Relaxed structures: Os3Lu on amorphous SiO2

The learned potential PET-MAD made the oxide and the electrode by melting and quenching. DFT then relaxed the atoms toward forces of 0.1 eV/Å.

A periodic stack of oxide and electrode (Lu17O68Os50Si34), relaxed in r2SCAN:
169
Lattice="10.5 0 0 0 10.5 0 0 0 25.9989" pbc="T T T"
O 3.851 2.544 0.131
Si 1.896 7.805 0.09
O 1.455 6.252 0.312
O 6.058 8.297 0.279
O 8.047 3.803 0.366
O 8.422 9.502 0.386
Si 4.633 9.06 0.529
Si 2.611 3.12 0.944
O 6.296 1.918 1.069
Si 7.407 8.511 1.157
O 1.469 8.836 1.262
Si 7.637 2.722 1.507
O 8.232 7.134 1.53
O 8.906 1.727 1.732
O 1.955 1.927 1.794
O 3.151 4.216 2.018
O 4.37 9.175 2.132
O 6.906 9.007 2.619
O 10.283 10.039 2.704
Si 1.274 9.36 2.792
O 7.255 3.458 2.932
Si 9.542 0.956 3.03
Si 8.43 6.83 3.097
Si 5.454 9.382 3.329
Si 1.754 1.653 3.37
O 2.157 0.073 3.49
Si 3.347 4.173 3.612
O 1.678 8.026 3.645
O 5.708 0.428 3.739
O 0.198 1.879 3.723
O 9.474 5.639 3.653
O 7.041 6.518 3.883
O 8.342 0.816 4.046
O 4.897 4.019 4.012
O 9.241 7.944 4.041
O 2.604 2.803 4.224
O 2.71 5.531 4.21
Si 6.417 3.567 4.307
O 4.992 8.603 4.629
Si 6.929 0.701 4.794
Si 2.151 6.952 4.762
Si 9.77 6.664 4.936
O 6.53 2.24 5.26
O 7 4.543 5.487
Si 7.06 6.178 5.497
O 0.734 6.655 5.568
O 3.135 7.533 5.888
O 7.085 10.187 5.966
O 8.611 6.475 6.105
O 5.801 6.817 6.176
Si 4.774 8.152 6.253
Lu 2.655 3.085 7.066
Lu 6.858 3.113 7.541
Lu 2.187 8.01 7.953
Lu 7.383 9.888 7.993
Os 1.265 1.21 8.518
Os 4.722 9.004 8.476
Lu 9.478 6.245 8.655
Os 0.319 3.47 9.015
Os 4.396 4.393 8.961
Os 1.909 5.395 9.017
Os 9.291 1.185 9.097
Os 4.708 1.783 9.136
Os 6.834 5.295 9.278
Os 3.043 10.388 9.505
Os 4.882 6.871 9.622
Os 0.396 9.642 9.862
Os 6.942 1.585 9.985
Os 7.26 7.817 10.019
Os 2.621 3.043 10.145
Os 8.486 3.607 10.072
Os 1.59 7.327 10.754
Os 5.808 9.642 10.861
Os 8.409 10.084 10.87
Os 3.335 5.439 11.176
Os 9.631 7.756 11.17
Lu 0.342 1.615 11.37
Os 8.057 5.815 11.488
Os 3.888 1.097 11.611
Lu 5.675 3.639 11.559
Lu 0.323 4.885 11.555
Os 2.21 9.64 11.81
Os 5.324 6.955 12.132
Os 6.556 0.971 12.502
Os 2.723 3.322 12.709
Os 8.537 3.317 12.701
Os 10.396 9.751 12.75
Os 2.896 7.311 12.929
Os 4.572 9.419 12.971
Os 0.229 7.276 13.4
Lu 7.667 8.447 13.385
Os 2.253 0.972 13.639
Os 6.823 5.437 13.646
Os 8.862 1.026 13.726
Os 4.273 5.154 13.765
Os 0.415 2.951 13.863
Os 4.628 2.057 14.035
Os 1.628 5.269 14.134
Os 9.381 5.272 14.196
Os 1.861 9.072 14.494
Os 6.021 10.45 14.917
Lu 4.791 7.78 15.233
Os 9.943 8.925 15.411
Os 3.587 0.123 15.599
Os 8.184 0.286 15.933
Lu 8.396 3.183 15.884
Os 5.686 4.577 15.852
Lu 0.534 0.826 16.009
Os 7.745 6.078 15.992
Os 0.25 6.605 15.978
Lu 2.92 3.21 16.105
Os 3.035 5.913 16.079
Os 5.675 2.209 16.255
Os 7.223 8.382 16.421
Lu 2.292 8.437 17.266
Lu 5.603 10.243 17.796
Lu 9.267 8.161 18.002
Lu 5.344 6.384 18.053
O 2.425 0.013 19.643
O 7.307 0.775 19.939
Si 3.669 9.369 19.876
O 4.279 4.918 20.022
O 4.979 0.071 20.137
O 2.678 2.687 20.076
O 5.457 7.167 20.098
O 9.464 9.574 20.116
O 5.293 2.666 20.475
Si 2.291 1.238 20.68
Si 3.929 3.501 20.724
Si 5.947 1.25 20.764
Si 8.061 10.165 20.85
O 0.725 1.15 21.109
Si 4.89 6.073 21.065
Si 10.351 10.33 21.368
O 3.428 8.981 21.491
O 7.03 9.106 21.489
O 8.965 0.362 22.033
O 3.28 1.016 21.976
O 6.042 5.342 22.034
O 3.615 6.329 22.087
O 6.595 1.414 22.271
O 3.535 3.77 22.289
O 0.568 9.215 22.28
Si 3.608 10.063 22.676
Si 6.439 8.904 23.01
Si 3.384 5.137 23.173
O 5.135 9.884 23.243
O 5.898 7.458 23.374
Si 6.031 5.866 23.588
Si 7.099 1.975 23.714
O 8.055 3.294 23.707
O 1.946 5.226 23.906
O 7.765 9.088 23.922
Si 0.964 9.411 23.852
O 2.471 10.027 23.856
O 4.639 5.276 24.233
O 5.715 2.199 24.518
O 7.332 5.58 24.509
O 10.222 10.208 24.54
O 7.937 0.994 24.692
O 1.094 8.058 24.697
Si 8.388 4.393 24.88
O 9.935 4.944 24.886
Si 8.632 10.066 24.871
Si 1.031 5.069 25.245
Si 5.167 1.651 25.931
O 3.486 8.114 25.881
O 4.748 0.079 25.957
O 1.476 3.7 25.974

A periodic stack of oxide and electrode (Lu17O68Os50Si34), relaxed in r2SCAN:
169
Lattice="10.5 0 0 0 10.5 0 0 0 27.1038" pbc="T T T"
O 1.911 5.767 0.18
O 4.1 10.479 0.249
O 3.158 3.475 0.781
Si 7.208 7.771 1.022
O 5.815 8.573 0.966
O 0.015 7.363 1.242
Si 1.008 6.114 1.481
O 8.376 8.777 1.481
Si 4.75 9.672 1.469
O 0.177 4.749 1.793
O 2.177 1.218 2.02
O 7.069 6.551 2.12
O 3.515 8.806 2.089
O 0.121 9.906 2.102
Si 2.933 2.672 2.208
Si 9.812 8.505 2.165
O 5.497 0.251 2.422
O 10.358 2.073 2.703
O 1.973 6.647 2.693
Si 0.795 0.723 2.756
O 4.545 6.446 2.838
Si 0.332 3.621 2.963
Si 3.305 7.49 3.008
O 4.289 2.425 3.051
O 1.95 3.539 3.178
Si 6.029 6.826 3.323
Si 5.158 1.204 3.695
O 9.585 7.907 3.667
O 6.154 8.451 3.738
O 9.994 4.219 4.166
O 1.118 0.232 4.28
O 6.38 1.866 4.528
O 3.337 8.077 4.516
O 4.311 0.213 4.689
O 6.332 6.415 4.896
Si 9.452 7.746 5.287
Si 6.481 8.028 5.294
Si 3.857 9.335 5.394
O 7.803 3.971 5.629
Si 9.338 4.531 5.596
O 8.714 1.584 5.771
Si 7.272 2.395 5.819
O 9.495 6.173 5.754
O 7.98 8.341 5.775
Si 1.044 10.075 5.759
O 0.112 8.731 5.873
O 5.259 8.739 6.196
O 2.554 9.699 6.28
O 10.23 3.615 6.675
O 0.507 0.72 6.78
Si 9.786 1.871 7.036
O 6.507 2.191 7.233
Lu 5.517 8.874 8.644
Lu 0.515 4.185 8.852
Lu 4.561 2.119 8.981
Lu 7.885 1.695 9.053
Lu 0.597 10.467 9.396
Lu 6.065 5.17 9.529
Os 3.097 5.176 9.981
Os 9.067 6.522 10.126
Os 8.111 8.828 10.159
Os 3.473 10.216 10.292
Os 2.248 2.199 10.369
Os 4.195 7.326 10.407
Os 8.469 4.121 10.546
Os 6.171 10.469 10.745
Os 0.901 6.429 10.818
Os 10.274 2.572 11.075
Os 8.951 0.351 11.338
Os 6.433 2.39 11.285
Os 6.473 7.414 11.325
Os 2.106 8.421 11.293
Os 4.298 3.739 11.567
Os 1.766 4.288 11.953
Os 4.204 1.223 12.189
Os 6.605 4.984 12.348
Lu 9.875 8.493 12.415
Os 4.703 9.072 12.45
Lu 1.52 0.604 12.484
Lu 9.444 5.254 12.791
Os 8.246 2.648 12.898
Lu 3.995 5.865 13.42
Os 1.228 6.458 13.579
Os 0.341 2.996 13.652
Os 2.522 8.555 13.71
Lu 6.883 10.233 13.707
Os 9.679 0.642 13.852
Os 6.526 7.18 13.889
Os 2.824 2.888 14.008
Lu 5.68 2.754 14.199
Os 3.629 0.294 14.419
Os 7.445 4.855 14.772
Os 4.6 8.273 15.121
Os 0.979 9.898 15.073
Os 8.399 2.153 15.419
Os 1.386 4.844 15.509
Lu 9.275 7.162 15.488
Os 9.655 4.063 16.014
Os 5.405 5.732 16.025
Os 1.989 7.372 16.017
Os 3.822 3.618 16.134
Os 8.929 10.166 16.096
Os 6.877 8.78 16.399
Os 4.345 1.224 16.577
Lu 1.254 1.778 16.602
Os 6.765 0.846 16.745
Os 6.351 3.398 16.855
Os 2.961 9.684 17.045
Os 0.315 8.922 17.235
Os 7.906 5.397 17.348
Os 2.94 5.522 17.515
Os 4.343 7.645 17.563
Os 0.353 5.297 18.044
Os 9.45 7.288 18.318
Lu 8.897 2.828 18.407
Os 6.919 7.456 18.36
Os 5.364 5.415 18.471
O 0.495 1.689 18.697
Lu 5.497 9.97 18.771
Lu 1.846 7.542 19.21
Si 1.188 1.667 20.143
O 2.842 1.721 20.236
Si 0.174 4.475 20.216
O 8.915 4.094 20.521
O 6.312 5.316 20.741
O 5.22 0.541 20.812
O 0.707 3.028 20.868
O 0.805 0.296 20.999
Si 4.105 1.807 21.185
O 0.517 8.047 21.178
O 4.85 3.215 21.322
Si 7.886 5.055 21.318
O 0.582 5.441 21.558
O 8.679 6.423 21.714
Si 0.599 9.533 21.947
Si 5.646 4.443 22.006
Si 10.269 6.747 21.966
Si 5.089 10.49 22.389
O 7.173 4.22 22.596
O 4.441 9.022 22.558
O 3.956 1.153 22.698
O 9.673 9.566 22.748
O 1.848 9.318 22.98
O 4.664 5.118 23.09
O 6.463 0.154 23.213
O 10.379 7.22 23.542
Si 3.209 8.724 23.615
O 3.182 7.133 23.939
Si 9.453 8.492 23.975
O 7.976 7.851 24.13
O 0.207 1.434 24.369
Si 4.257 5.989 24.402
Si 6.618 0.259 24.842
O 5.593 6.783 24.89
O 3.575 9.522 24.966
O 8.085 0.867 25.215
O 5.302 1.074 25.346
Si 6.835 7.738 25.269
O 9.832 9.418 25.27
Si 9.687 0.555 25.363
O 6.415 9.29 25.49
O 3.642 4.985 25.551
O 2.622 1.326 25.668
Si 1.129 1.929 25.67
Si 3.896 0.361 25.819
O 1.388 3.512 25.933
O 0.013 1.174 26.673
Si 2.559 4.415 26.653
O 7.47 7.174 26.651

A periodic stack of oxide and electrode (Lu17O68Os50Si34), relaxed in r2SCAN:
169
Lattice="10.5 0 0 0 10.5 0 0 0 27.3739" pbc="T T T"
O 1.701 5.371 0.05
Si 1.66 9.415 0.057
Si 0.529 6.497 0.19
O 1.246 7.919 0.413
Si 4.203 2.76 0.588
O 4.087 4.391 0.613
O 6.479 8.566 0.738
O 5.601 2.203 1.163
O 1.693 10.388 1.348
Si 1.501 1.507 1.382
O 9.969 6.415 1.402
O 2.967 2.189 1.486
O 7.301 0.245 1.995
Si 6.963 9.144 2.184
Si 6.41 1.565 2.416
O 0.428 1.893 2.537
O 8.32 8.282 2.575
Si 9.42 7.088 2.77
O 7.262 2.768 3.109
O 5.736 9.029 3.268
O 5.396 1.04 3.533
O 8.764 5.835 3.561
O 0.207 7.489 3.688
Si 10.482 2.198 4.082
O 0.052 3.833 4.228
Si 4.949 10.145 4.235
O 3.284 10.342 4.196
O 8.978 1.812 4.656
Si 7.599 2.802 4.716
Si 9.46 4.944 4.708
O 1.082 1.363 4.951
O 2.195 6.496 5.248
Si 0.704 7.197 5.221
Si 2.641 0.921 5.254
O 3.592 2.214 5.397
O 8.223 4.169 5.382
O 6.204 2.712 5.514
O 10.196 5.934 5.799
O 5.313 9.963 5.778
O 4.201 4.642 5.896
O 0.531 8.492 6.087
Si 4.736 3.044 6.307
Si 3.011 5.646 6.372
O 2.506 0.212 6.728
O 1.959 4.832 7.334
Lu 0.497 10.091 7.399
O 3.706 6.689 7.474
Lu 4.469 10.394 7.655
Lu 10.452 4.916 8.183
Os 2.074 2.191 8.638
Os 5.026 2.477 8.626
Os 7.439 1.895 8.751
Lu 6.613 5.143 8.804
Si 3.457 7.581 8.915
Os 9.904 2.08 9.07
Lu 3.337 4.707 9.162
Os 9.616 8.258 9.602
Os 1.449 8.688 9.758
Os 8.619 10.459 9.969
Os 1.034 0.551 10.237
Os 6.034 0.496 10.392
Os 3.489 1.245 10.433
Os 4.358 9.211 10.372
Os 1.179 3.459 10.55
Os 8.695 6.144 10.494
Os 7.741 3.421 10.632
Os 0.838 5.888 10.732
Os 4.871 6.532 10.715
Lu 7.075 8.239 11.21
Os 5.302 2.987 11.259
Os 2.64 7.357 11.491
Os 9.588 1.639 11.75
Os 9.75 4.216 11.884
Os 6.425 5.251 11.989
Lu 10.316 9.195 12.187
Os 2.846 9.846 12.397
Os 7.497 0.26 12.478
Lu 3.432 4.77 12.552
Os 4.994 0.935 12.782
Lu 1.782 1.849 12.864
Os 10.265 6.388 13.113
Lu 7.129 2.97 13.611
Os 7.909 6.143 13.727
Lu 4.852 7.982 13.746
Os 1.87 7.777 13.791
Os 9.404 0.887 14.249
Os 5.575 5.271 14.649
Lu 10.095 3.665 14.674
Os 3.594 0.204 14.815
Os 6.545 0.301 14.847
Os 4.156 2.845 14.812
Lu 8.562 8.766 14.761
Os 1.033 9.99 14.816
Os 0.19 6.773 15.489
Os 1.605 1.796 15.675
Lu 2.48 5.038 15.744
Os 7.899 4.873 16.021
Os 6.741 7.198 16.021
Os 7.738 1.919 16.235
Os 2.52 8.055 16.255
Os 4.971 9.174 16.347
Os 5.817 3.691 16.604
Os 5.08 1.277 16.742
Os 4.473 6.745 16.822
Os 9.983 0.843 16.984
Os 10.442 8.91 17.022
Os 10.169 4.902 17.137
Os 8.868 7.1 17.287
Os 3.26 2.919 17.355
Lu 2.442 0.045 17.715
Os 0.868 2.961 17.814
Lu 7.356 10.067 17.893
Os 4.487 4.841 18.223
Lu 1.368 6.758 18.416
O 6.577 1.075 19.2
Si 10.03 0.891 19.411
O 0.06 2.54 19.852
O 0.69 10.307 20.197
O 8.774 0.774 20.5
O 0.918 7.519 20.602
Si 7.137 0.922 20.673
O 1.229 4.84 20.821
O 6.521 9.964 21.133
Si 0.302 3.48 21.158
Si 0.695 9.088 21.275
Si 1.313 6.253 21.643
O 6.767 1.951 21.925
O 9.505 4.098 21.971
O 9.77 8.996 22.021
O 1.032 2.488 22.208
O 2.779 6.646 22.196
O 1.999 9.137 22.272
O 4.646 8.505 22.394
Si 5.962 9.433 22.547
O 0.261 6.19 22.85
Si 3.15 8.106 22.855
O 7.247 8.609 23.138
Si 8.817 9.041 23.329
O 5.519 0.24 23.428
Si 6.128 1.766 23.425
Si 9.85 4.925 23.354
Si 1.137 2.627 23.82
O 8.823 0.043 23.911
O 5.114 2.946 23.888
O 2.677 2.696 24.154
O 8.661 5.549 24.25
O 0.283 3.945 24.25
O 9.439 8.061 24.43
O 3.086 7.997 24.464
O 0.614 1.367 24.644
O 7.165 1.808 24.671
Si 3.939 3.17 24.994
Si 8.095 0.635 25.243
Si 8.929 6.801 25.287
O 3.59 4.69 25.461
O 5.371 8.483 25.669
Si 3.821 8.164 25.907
O 7.629 7.234 26.139
O 7.427 9.921 26.052
Si 0.195 1.063 26.166
O 10.163 6.377 26.216
O 9.117 1.326 26.273
O 4.14 2.326 26.378
O 0.542 10.004 26.418
Si 6.74 8.545 26.519
O 3.111 9.377 26.709
O 3.764 6.843 26.832
Si 3.264 5.321 26.937
O 0.926 1.96 27.294

A periodic stack of oxide and electrode (Lu17O68Os50Si34), relaxed in r2SCAN:
169
Lattice="10.5 0 0 0 10.5 0 0 0 26.3446" pbc="T T T"
Si 7.089 4.075 0.116
O 5.789 5.017 0.149
O 10.242 2.876 0.636
O 8.407 4.85 0.63
Si 4.312 5.499 0.581
O 8.306 9.742 0.861
O 2.257 2.227 1.087
O 6.946 2.784 1.083
O 0.387 5.39 1.17
Si 9.739 4.259 1.326
Si 3.226 8.116 1.341
O 4.326 6.923 1.364
O 3.67 4.38 1.529
O 1.781 7.524 1.688
O 9.675 7.731 1.682
O 4.682 1.952 1.962
Si 0.427 6.768 2.023
Si 3.359 2.889 2.068
Si 9.015 9.109 2.176
Si 6.182 2.328 2.433
O 3.531 9.217 2.452
O 9.481 4.096 2.919
O 10.161 10.024 2.875
O 7.072 1.18 3.197
O 7.866 8.899 3.303
O 5.985 3.533 3.523
O 7.006 6.363 3.526
O 2.828 3.049 3.569
O 0.25 6.361 3.582
O 0.622 1.749 3.878
Si 6.854 7.914 4.045
Si 4.02 9.325 3.974
Si 10.14 4.96 4.145
O 5.378 8.45 4.094
Si 0.012 0.32 4.25
O 4.331 0.401 4.185
Si 1.646 2.787 4.661
Si 7.537 1.091 4.776
O 0.801 4.159 4.854
O 9.029 0.489 5.032
Si 7.446 5.854 5.029
Si 6.16 3.408 5.143
O 3.004 8.821 5.113
O 8.93 5.295 5.171
O 7.567 2.614 5.333
O 0.893 10.181 5.435
O 7.401 7.442 5.588
O 6.406 0.308 5.655
Si 4.838 0.872 5.655
O 6.324 4.914 5.708
O 4.977 2.505 5.789
O 2.149 2.294 6.058
Si 2.365 9.623 6.441
O 3.703 0.303 6.648
Lu 10.045 0.568 7.314
Lu 8.398 7.566 7.712
Lu 2.762 2.211 8.095
Os 1.428 9.3 8.54
Os 0.006 2.931 8.743
Os 7.918 3.191 8.808
Os 4.298 8.796 8.86
Os 9.28 5.242 9.097
Os 1.489 4.93 9.173
Lu 5.737 5.933 9.379
Os 0.445 7.154 9.353
Os 9.417 9.334 9.534
Os 7.958 0.862 9.617
Os 6.658 8.537 9.671
Os 5.509 0.521 9.814
Os 2.955 7.078 9.855
Os 2.94 0.076 10.056
Os 0.527 0.695 10.1
Os 5.908 3.077 10.122
Os 3.53 4.361 10.487
Os 8.683 7.355 10.871
Os 9.4 2.61 10.989
Os 1.415 2.978 10.96
Os 7.963 4.891 11.182
Os 3.942 1.972 11.312
Lu 4.424 9.105 11.73
Lu 0.29 5.351 11.819
Os 7.309 9.714 11.792
Lu 1.092 8.55 11.9
Os 3.911 6.357 12.048
Os 6.486 6.954 12.086
Os 9.573 0.292 12.194
Os 6.287 1.427 12.224
Os 5.648 4.465 12.246
Os 1.91 0.821 12.611
Os 8.015 2.923 13.037
Os 0.151 2.429 13.305
Os 9.002 8.417 13.258
Lu 2.935 3.876 13.471
Os 4.228 1.065 13.671
Lu 8.077 5.688 14.08
Os 2.942 7.338 14.096
Os 0.375 6.797 14.318
Lu 5.763 8.607 14.32
Os 5.146 5.969 14.547
Os 2.603 9.721 14.466
Os 0.182 10.268 14.474
Lu 7.556 0.396 14.66
Lu 5.871 3.252 14.836
Os 0.378 4.394 14.818
Os 8.861 3.014 15.595
Os 2.325 5.462 15.811
Os 9.055 8.085 15.775
Os 4.681 0.94 16.046
Lu 1.786 1.844 16.06
Os 1.441 8.139 16.195
Os 9.559 0.824 16.372
Os 6.794 6.946 16.405
Os 4.153 7.422 16.485
Os 7.383 4.589 16.759
Os 5.696 9.432 17.025
Lu 9.91 5.79 17.069
Os 3.092 9.735 17.063
Lu 4.591 4.78 17.311
Os 8.106 9.668 17.394
Lu 6.881 1.825 17.676
Lu 0.297 9.458 18.294
O 4.574 4.077 19.447
O 7.15 3.177 20.267
O 10.046 3.475 20.418
O 2.282 2.345 20.458
Si 3.4 3.574 20.562
Si 5.811 4.082 20.625
O 2.151 4.654 20.748
O 10.249 9.281 20.782
O 8.856 1.222 20.87
Si 8.622 2.826 20.976
Si 1.083 3.397 21.003
O 6.215 5.569 21.102
O 8.376 7.107 21.129
O 4.659 3.427 21.643
Si 9.582 0.062 21.7
Si 9.377 8.197 21.756
Si 7.124 6.543 22.029
O 8.589 9.487 22.434
O 8.35 3.222 22.509
O 0.885 3.126 22.585
O 6.41 7.849 22.662
O 0.104 0.664 22.796
O 10.258 7.46 22.893
O 7.684 5.662 23.26
O 1.867 5.295 23.417
Si 8.317 4.259 23.749
O 4.622 9.591 23.843
Si 0.878 4.106 23.857
O 2.936 7.596 23.873
Si 6.005 8.68 23.992
O 9.847 4.512 24.195
Si 0.224 0.274 24.382
O 0.828 9.288 24.44
Si 0.015 7.89 24.453
Si 2.306 6.299 24.583
Si 3.886 8.493 24.812
O 7.028 9.597 24.802
O 7.409 3.639 24.925
O 9.246 0.318 25.021
O 5.295 7.649 25.056
O 1.549 3.594 25.222
O 0.896 6.802 25.236
O 9.122 8.15 25.221
O 1.129 1.16 25.342
O 3.333 5.693 25.646
Si 8.41 9.567 25.601
O 3.207 8.846 26.228
Si 1.161 2.457 26.299

A periodic stack of oxide and electrode (Lu17O68Os50Si34), relaxed in r2SCAN:
169
Lattice="10.5 0 0 0 10.5 0 0 0 27.0836" pbc="T T T"
Si 1.123 6.429 0.223
O 1.627 2.149 0.273
O 7.761 10.224 0.428
Si 0.718 3.502 0.463
O 4.971 8.688 0.654
O 1.35 4.936 0.839
O 1.117 10.1 0.803
Si 5.804 5.578 1.298
O 0.808 7.513 1.392
O 4.383 6.323 1.534
O 7.08 6.648 1.459
O 10.124 3.193 1.634
Si 4.366 7.918 1.95
Si 1.372 8.94 1.922
Si 7.706 10.412 2.042
O 2.932 8.62 2.248
O 6.283 0.712 2.336
O 9.148 0.589 2.444
O 6.355 4.721 2.614
O 9.065 5.29 2.758
Si 7.565 5.844 2.817
Si 9.836 3.917 3.048
O 7.597 9.156 3.095
O 5.268 7.975 3.287
O 0.59 9.492 3.251
Si 10.315 0.386 3.58
O 0.983 1.565 3.73
Si 5.614 0.907 3.799
O 0.748 4.167 3.828
O 4.385 1.925 4.055
O 8.947 3.02 4.08
O 7.437 6.764 4.126
Si 6.679 8.211 4.071
O 5.131 10.102 4.629
O 6.86 1.461 4.68
Si 1.248 2.885 4.688
O 9.514 0.56 5.007
O 2.679 3.227 5.314
Si 9.202 2.115 5.419
Si 3.881 2.163 5.627
O 6.628 8.552 5.703
O 0.171 2.695 5.965
Si 6.608 1.741 6.248
Si 5.303 9.522 6.215
O 3.343 0.907 6.441
O 5.309 2.758 6.385
O 8.088 2.34 6.585
O 6.214 0.351 7.025
Os 3.415 8.955 7.527
Lu 2 6.519 8.04
Os 0.841 2.649 8.131
Lu 7.901 8.285 8.266
Os 2.396 0.562 8.427
Lu 5.937 4.616 8.617
Os 4.689 7.523 8.981
Os 0.381 9.405 8.963
Os 2.88 3.485 9.142
Lu 6.124 1.123 9.535
Os 0.423 4.552 9.638
Os 8.994 2.791 9.758
Os 10.264 7.217 9.855
Os 8.469 5.431 9.984
Os 0.394 1.141 10.102
Os 8.632 10.352 10.219
Os 3.575 5.632 10.258
Lu 2.83 8.889 10.496
Os 6.064 8.857 10.452
Os 3.002 1.439 10.647
Os 6.04 6.067 10.943
Os 4.683 3.384 11.104
Os 8.145 7.744 11.177
Os 7.155 3.613 11.34
Os 1.521 6.382 11.38
Os 1.884 3.687 11.689
Os 4.905 0 11.899
Os 9.808 4.147 11.944
Os 9.013 1.626 12.058
Lu 0.065 9.134 12.098
Os 1.23 1.213 12.544
Os 7.487 10.112 12.505
Os 8.005 5.762 12.753
Os 6.22 1.889 12.981
Os 3.611 2.214 13.134
Os 3.341 5.261 13.106
Os 5.673 4.609 13.337
Os 2.869 10.018 13.317
Os 2.318 7.565 13.377
Lu 5.467 7.722 13.393
Os 8.441 8.149 13.691
Os 0.334 2.942 14.126
Lu 0.141 5.883 14.251
Os 5.289 10.431 14.524
Lu 9.488 0.358 14.711
Lu 7.973 3.371 14.709
Os 2.488 3.725 14.888
Os 0.72 8.606 15.112
Os 4.975 2.609 15.214
Os 7.537 6.23 15.256
Os 3.412 6.194 15.56
Os 3.326 8.772 15.658
Lu 2.225 0.903 15.768
Os 7.316 9.57 15.87
Os 5.504 5.093 15.99
Os 9.151 7.849 16.224
Os 10.123 2.485 16.419
Os 5.543 0.667 16.89
Lu 5.716 7.815 17.172
Os 8.07 1.467 17.253
Os 6.104 3.085 17.33
Lu 1.479 7.251 17.442
Lu 8.894 4.936 17.483
Lu 3.258 3.886 17.63
Os 3.768 9.818 17.697
Lu 9.651 9.965 18.058
Si 0.782 5.162 19.474
O 8.273 4.502 19.554
O 2.039 3.933 19.69
O 1.607 6.713 19.723
Lu 8.789 2.297 19.868
O 0.185 2.479 20.785
O 10.359 5.05 20.884
O 2.513 1.349 20.977
Si 1.738 2.83 20.964
Si 8.705 5.163 20.97
O 2.459 8.98 21.041
Si 1.964 7.413 21.191
O 8.534 6.718 21.352
Si 9.55 10.311 21.384
O 3.092 6.365 21.758
Si 2.113 10.452 21.768
O 8.512 1.014 22.049
O 7.715 4.333 22.011
O 0.585 7.439 22.028
O 0.54 10.478 22.097
O 2.384 3.753 22.201
O 8.968 9.04 22.279
O 4.942 4.43 22.428
Si 9.503 7.537 22.387
Si 3.385 4.984 22.615
Si 6.424 3.954 22.976
O 6.634 2.343 23.227
O 2.922 10.461 23.18
Si 8.012 1.501 23.533
O 9.315 6.903 23.859
O 9.171 2.49 24.126
O 3.101 5.53 24.144
O 6.536 4.653 24.415
O 2.358 8.197 24.377
Si 2.672 9.797 24.63
O 7.861 0.41 24.744
Si 3.111 6.888 25.037
O 1.529 0.162 25.398
O 4.635 7.318 25.379
Si 9.153 7.062 25.458
O 6.463 9.021 25.602
O 3.977 9.861 25.587
Si 9.347 2.66 25.725
O 8.982 8.646 25.795
Si 7.126 4.709 25.905
Si 7.828 9.777 25.938
O 7.976 6.079 25.962
O 0.009 3.715 26.098
Si 5.001 8.719 26.118
O 10.459 6.533 26.219
O 7.958 3.34 26.262
O 9.884 1.253 26.425
O 2.483 6.726 26.512
Si 0.931 0.768 26.776
O 5.902 4.801 26.978
